Relaxed surfaces of CrZn7Sn4N12 (Pmn21)

Miller indices refer to the conventional cell with roughly a = 6.6 Å, b = 17.4 Å, c = 5.4 Å. A slab's termination, or an adsorbate's site, needn't be the most stable one. Unless it was free, the lattice is the bulk crystal's, which may come from another functional.

A (010) slab (2 Cr, 24 N, 8 Sn and 14 Zn atoms), relaxed in r2SCAN with the first 16 atoms held:
48
Lattice="5.3863 0 0 0 6.6374 0 0 0 29.4423" pbc="T T F"
Zn 2.696 1.63 12.408
N 4.722 1.661 12.411
Zn 2.696 5.008 12.408
N 4.722 4.977 12.411
Sn 0.011 0 13.407
Sn 0.012 3.319 13.399
N 2.076 3.319 13.403
N 2.067 0 13.466
Sn 2.705 0 15.428
N 4.764 0 15.377
Sn 2.705 3.319 15.392
N 4.767 3.319 15.372
Zn 0.006 1.657 16.382
N 2.035 1.669 16.416
Zn 0.006 4.98 16.382
N 2.035 4.969 16.416
N 4.701 1.86 7.229
N 4.701 4.778 7.229
Zn 2.773 1.721 7.433
Zn 2.773 4.917 7.433
Zn 5.351 0 7.799
N 1.728 3.319 7.854
Cr 5.327 3.319 7.881
N 2 0 8.02
N 4.724 3.319 9.602
Cr 2.606 0 9.722
N 4.318 0 9.706
Zn 2.68 3.319 9.783
N 2.018 1.476 10.493
Zn 5.339 1.645 10.482
Zn 5.339 4.992 10.482
N 2.018 5.161 10.493
Zn 2.687 1.664 18.348
N 4.719 1.66 18.292
Zn 2.687 4.973 18.348
N 4.719 4.978 18.292
Sn 0.028 0 19.265
N 2.081 0 19.346
Sn 0.028 3.319 19.267
N 2.08 3.319 19.354
N 4.749 0 21.267
N 4.749 3.319 21.269
Sn 2.686 0 21.375
Sn 2.687 3.319 21.381
Zn 0.148 1.659 21.992
Zn 0.148 4.979 21.992
N 2.031 1.658 22.328
N 2.031 4.98 22.328

A (010) slab (2 Cr, 24 N, 8 Sn and 14 Zn atoms), relaxed in r2SCAN:
48
Lattice="5.3863 0 0 0 6.6374 0 0 0 29.4733" pbc="T T F"
N 4.719 1.647 7.136
N 4.719 4.991 7.136
Zn 2.834 1.655 7.464
Zn 2.834 4.982 7.464
Sn 5.374 0 8.11
Sn 5.373 3.319 8.063
N 2.051 0 8.197
N 2.049 3.319 8.176
N 4.761 3.319 10.079
Sn 2.712 0 10.198
N 4.77 0 10.154
Sn 2.712 3.319 10.179
Zn 5.37 1.691 11.129
Zn 5.37 4.946 11.129
N 2.011 1.661 11.151
N 2.011 4.976 11.151
Zn 2.646 1.692 13.074
N 4.701 1.841 13.056
N 4.701 4.797 13.056
Zn 2.646 4.946 13.074
Zn 5.311 0 13.81
N 1.643 3.319 13.847
Cr 5.295 3.319 13.84
N 1.987 0 13.987
N 4.68 3.319 15.486
Cr 2.602 0 15.633
N 4.336 0 15.626
Zn 2.618 3.319 15.663
N 2.008 1.478 16.417
Zn 5.339 1.627 16.4
Zn 5.339 5.011 16.4
N 2.008 5.16 16.417
Zn 2.677 1.628 18.344
N 4.705 1.658 18.322
Zn 2.677 5.01 18.344
N 4.705 4.98 18.322
Sn 0.019 0 19.294
Sn 0.019 3.319 19.275
N 2.076 3.319 19.319
N 2.067 0 19.395
N 4.742 0 21.298
N 4.744 3.319 21.276
Sn 2.68 0 21.41
Sn 2.68 3.319 21.363
Zn 0.141 1.663 22.009
Zn 0.141 4.974 22.009
N 2.026 1.672 22.337
N 2.026 4.965 22.337
